Relaxed crystal structures

Mg3As2 (R-3c), relaxed in r2SCAN:
{"group": "R-3c", "cell": {"a": 6.819, "c": 16.78}, "sites": [["As", "12c", 0, 0, 0.3673], ["Mg", "18e", 0.277, 0, 0.25]]}

Mg3SbAs (R-3), relaxed in r2SCAN:
{"group": "R-3", "cell": {"a": 7.061, "c": 17.427}, "sites": [["As", "6c", 0, 0, 0.1364], ["Sb", "6c", 0, 0, 0.375], ["Mg", "18f", 0.2843, 0.0244, 0.2473]]}

Ca3SbAs (R-3), relaxed in r2SCAN:
{"group": "R-3", "cell": {"a": 7.709, "c": 19.908}, "sites": [["As", "6c", 0, 0, 0.1467], ["Sb", "6c", 0, 0, 0.3633], ["Ca", "18f", 0.2974, 0.0207, 0.2473]]}

Sr3SbAs (R-3), relaxed in r2SCAN:
{"group": "R-3", "cell": {"a": 8.135, "c": 21.294}, "sites": [["As", "6c", 0, 0, 0.1484], ["Sb", "6c", 0, 0, 0.3606], ["Sr", "18f", 0.2997, 0.0184, 0.2473]]}

InSiTe3 (R-3), relaxed in r2SCAN:
{"group": "R-3", "cell": {"a": 7.115, "c": 22.514}, "sites": [["In", "6c", 0, 0, 0.3332], ["Si", "6c", 0, 0, 0.0514], ["Te", "18f", 0.3379, 0, 0.084]]}

AlSiTe3 (R-3), relaxed in r2SCAN:
{"group": "R-3", "cell": {"a": 6.89, "c": 22.182}, "sites": [["Al", "6c", 0, 0, 0.3335], ["Si", "6c", 0, 0, 0.0515], ["Te", "18f", 0.3542, 0.0007, 0.0797]]}

Ca3BiSb (R-3), relaxed in r2SCAN:
{"group": "R-3", "cell": {"a": 8.098, "c": 20.225}, "sites": [["Sb", "6c", 0, 0, 0.14], ["Bi", "6c", 0, 0, 0.3635], ["Ca", "18f", 0.2857, 0.0057, 0.2494]]}
